Relaxed structures: P4/mmm TiAl(110) on I4/mcm Co2B(101)

3 cells of TiAl(110) on 3 of Co2B(101), with [001] along [1-1-1]; the film is strained by +2.8% and −3.7% in the plane and +0.5% along its normal. The learned potential PET-MAD placed the film on the substrate, for up to three pairs of terminations. DFT then relaxed up to 6 Å on each side of the interface, with the rest of the substrate held and the rest of the film rigid, and the same atoms of each slab alone.

The interface (18 Al, 21 B, 42 Co and 18 Ti atoms), relaxed in r2SCAN+rVV10:
99
Lattice="4.0712 0 0 -0.7537 11.7545 0 0 0 35.84" pbc="T T F"
Co 2.08 3.617 6.99
Co 3.186 7.536 6.99
Co 0.221 11.454 6.99
B 2.011 1.522 7.252
B 3.117 5.44 7.252
B 0.151 9.358 7.252
Co -0.025 2.024 7.514
Co 1.081 5.943 7.514
Co 2.187 9.861 7.514
Co 2.941 0.182 8.596
Co -0.025 4.101 8.596
Co 1.081 8.019 8.596
B 0.905 0.685 8.858
B 2.011 4.603 8.858
B 3.117 8.521 8.858
Co 1.942 2.508 9.12
Co 3.047 6.426 9.12
Co 0.082 10.344 9.12
Co 3.94 1.944 10.202
Co 0.974 5.862 10.202
Co 2.08 9.78 10.202
B 0.905 3.766 10.464
B 2.011 7.684 10.464
B 3.117 11.602 10.464
Co 1.835 0.351 10.726
Co 2.941 4.269 10.726
Co -0.025 8.187 10.726
Co 1.835 2.427 11.808
Co 2.941 6.345 11.808
Co -0.025 10.263 11.808
B 3.87 2.929 12.07
B 0.905 6.847 12.07
B 2.011 10.766 12.07
Co 3.801 0.834 12.332
Co 0.836 4.752 12.332
Co 1.942 8.67 12.332
Co 1.725 0.262 13.444
Co 2.828 4.171 13.403
Co -0.122 8.128 13.418
B -0.201 6.017 13.64
B 2.748 2.086 13.683
B 0.926 9.938 13.694
Co 0.703 2.561 13.942
Co 1.836 6.527 13.899
Co 2.961 10.429 13.963
Co 0.709 4.662 14.951
Co 1.863 8.602 15.036
Co 3.635 0.741 15.061
B 2.747 5.159 15.256
B 1.569 1.251 15.376
B -0.169 9.079 15.394
Co -0.246 6.995 15.51
Co 2.623 3.071 15.553
Co 0.867 10.901 15.606
Co 1.717 6.456 16.461
Co 0.517 2.547 16.7
B 0.508 0.429 16.83
B 1.641 4.449 16.757
B 2.879 8.187 16.824
Co 2.89 10.34 16.768
Co 3.685 4.886 17.057
Co 2.474 0.974 17.219
Co 0.901 8.721 17.236
Ti 1.981 3.216 18.624
Ti 1.152 10.869 18.569
Ti 1.64 6.717 18.746
Al 0.053 1.226 18.887
Al 3.274 8.923 18.893
Al -0.258 4.977 19.324
Ti 1.975 1.083 20.806
Ti 1.386 8.947 20.831
Al 3.331 10.904 20.795
Al 3.578 6.996 20.93
Al -0.16 2.991 20.952
Ti 1.745 4.963 21.089
Al 4.002 1.041 22.859
Ti 1.556 7.008 22.942
Al 3.461 8.955 22.865
Ti 1.317 10.88 22.879
Ti 1.852 2.98 22.962
Al 3.75 4.996 22.954
Ti 1.954 1.079 24.899
Al 3.863 3.038 24.9
Ti 1.703 4.997 24.899
Al 3.612 6.956 24.9
Ti 1.452 8.915 24.899
Al 3.36 10.874 24.9
Al 3.988 1.079 26.91
Ti 1.826 3.038 26.878
Al 3.737 4.997 26.91
Ti 1.575 6.956 26.878
Al 3.486 8.915 26.91
Ti 1.324 10.874 26.878
Al 3.859 3.039 28.846
Al 3.608 6.957 28.846
Al 3.357 10.875 28.846
Ti 1.95 1.077 28.858
Ti 1.699 4.995 28.858
Ti 1.448 8.913 28.858

The strained slab of P4/mmm TiAl(110) alone (18 Al and 18 Ti atoms), relaxed in r2SCAN+rVV10:
36
Lattice="4.0712 0 0 -0.7537 11.7545 0 0 0 23.04" pbc="T T F"
Al 3.988 1.072 6.587
Ti 1.827 3.03 6.593
Al 3.737 4.989 6.587
Ti 1.575 6.948 6.592
Al 3.485 8.908 6.587
Ti 1.324 10.867 6.593
Al 3.863 3.03 8.503
Al 3.611 6.948 8.503
Al 3.36 10.867 8.503
Ti 1.953 1.071 8.565
Ti 1.701 4.989 8.565
Ti 1.45 8.908 8.566
Al 3.988 1.071 10.524
Ti 1.827 3.03 10.542
Al 3.737 4.989 10.524
Ti 1.576 6.948 10.542
Al 3.486 8.908 10.524
Ti 1.325 10.867 10.542
Ti 1.954 1.071 12.501
Al 3.862 3.03 12.502
Ti 1.703 4.989 12.501
Al 3.611 6.948 12.502
Ti 1.452 8.907 12.501
Al 3.36 10.866 12.502
Al 3.988 1.071 14.512
Ti 1.826 3.03 14.48
Al 3.736 4.989 14.512
Ti 1.574 6.948 14.48
Al 3.485 8.907 14.512
Ti 1.323 10.866 14.48
Al 3.859 3.031 16.448
Al 3.608 6.949 16.448
Al 3.356 10.867 16.448
Ti 1.95 1.069 16.46
Ti 1.698 4.987 16.46
Ti 1.447 8.906 16.46
